Relaxed point defects in ScNbO4 (P2/c)

Each is one defect in a periodic cell, named by the atoms that it adds and removes. Nearby atoms may have rearranged, and its site needn't be the most stable one. Unless it was free, the lattice is the bulk crystal's, which may come from another functional.

One O vacancy (Nb16O63Sc16), relaxed in HSE06:
95
Lattice="9.6145 -5.6788 -0.0264 -9.6145 -5.6788 0.0264 0.1842 5.6788 -10.1641" pbc="T T T"
O 1.524 2.243 -9.855
O -3.289 -3.437 -9.837
O -3.27 2.242 -9.834
O -3.506 -0.653 -9.671
O 1.276 -0.7 -9.711
O 6.123 -0.653 -9.72
O -8.297 -0.607 -9.653
Sc 0.105 -4.678 -8.856
Nb -7.056 -1.794 -8.874
Nb -2.257 -1.801 -8.884
Nb 2.542 -1.819 -8.94
Nb 7.358 -1.805 -8.925
Sc -4.646 1.04 -8.861
Sc 0.145 1.027 -8.902
Sc 4.948 1.015 -8.907
O -5.799 -0.663 -8.081
O -1 -0.656 -8.097
O 3.86 -0.692 -8.144
O 8.625 -0.652 -8.127
O 3.57 -3.448 -7.954
O 3.577 2.236 -7.96
O -1.236 -3.446 -7.936
O -1.218 2.234 -7.937
O 1.43 -2.278 -7.386
O -8.137 -2.23 -7.294
O -3.324 -2.225 -7.293
O 6.299 -2.228 -7.332
O 1.25 -5.023 -7.151
O 1.262 0.652 -7.16
O -3.555 -5.01 -7.133
O -3.548 0.667 -7.123
Nb 2.503 -3.868 -6.365
Sc 0.112 -1.029 -6.359
Sc 4.909 -1.024 -6.385
Nb 2.506 1.813 -6.367
Sc 0.11 -6.711 -6.343
Nb -2.309 -3.865 -6.337
Sc -4.699 -1.024 -6.331
Nb -2.286 1.812 -6.343
O -1.047 -5.01 -5.565
O 3.761 -5.003 -5.579
O -1.036 0.669 -5.555
O 3.763 0.671 -5.581
O -6.086 -2.222 -5.395
O -1.272 -2.22 -5.397
O 3.51 -2.212 -5.431
O 8.341 -2.229 -5.419
O -8.179 -3.439 -4.753
O -3.374 -3.432 -4.754
O 1.423 -3.426 -4.783
O 6.24 -3.434 -4.786
O -3.607 -6.332 -4.591
O 1.208 -6.325 -4.611
O -3.597 -0.65 -4.587
O 1.205 -0.644 -4.601
Nb -2.356 -7.476 -3.806
Nb 2.469 -7.473 -3.815
Sc -4.756 -4.634 -3.802
Sc 0.06 -4.647 -3.819
Sc 4.863 -4.636 -3.828
Nb -2.335 -1.788 -3.802
Nb 2.459 -1.791 -3.821
Sc 0.065 1.054 -3.795
O -1.098 -6.329 -3.03
O 3.712 -6.305 -3.038
O -1.084 -0.646 -3.011
O 3.704 -0.635 -3.027
O -6.086 -3.375 -2.85
O -1.32 -3.44 -2.862
O 3.484 -3.425 -2.877
O 8.288 -3.432 -2.871
O 1.374 -7.906 -2.26
O -3.42 -7.896 -2.205
O -3.402 -2.213 -2.212
O 1.386 -2.212 -2.231
O 1.158 -5.005 -2.066
O 5.967 -5.002 -2.084
O -8.491 -4.967 -1.989
O -3.659 -4.998 -2.045
Sc -4.796 -6.693 -1.254
Sc 0.015 -6.73 -1.291
Sc 4.821 -6.696 -1.301
Nb -7.148 -3.867 -1.251
Nb -2.383 -3.864 -1.27
Nb 2.41 -3.86 -1.284
Nb 7.215 -3.863 -1.283
Sc 0.022 -0.997 -1.262
O -1.139 -5.016 -0.485
O 3.664 -5.005 -0.498
O 8.471 -5.003 -0.477
O 3.444 -7.905 -0.364
O -5.95 -5.013 -0.417
O -1.355 -7.92 -0.299
O -1.352 -2.228 -0.314
O 3.434 -2.215 -0.332
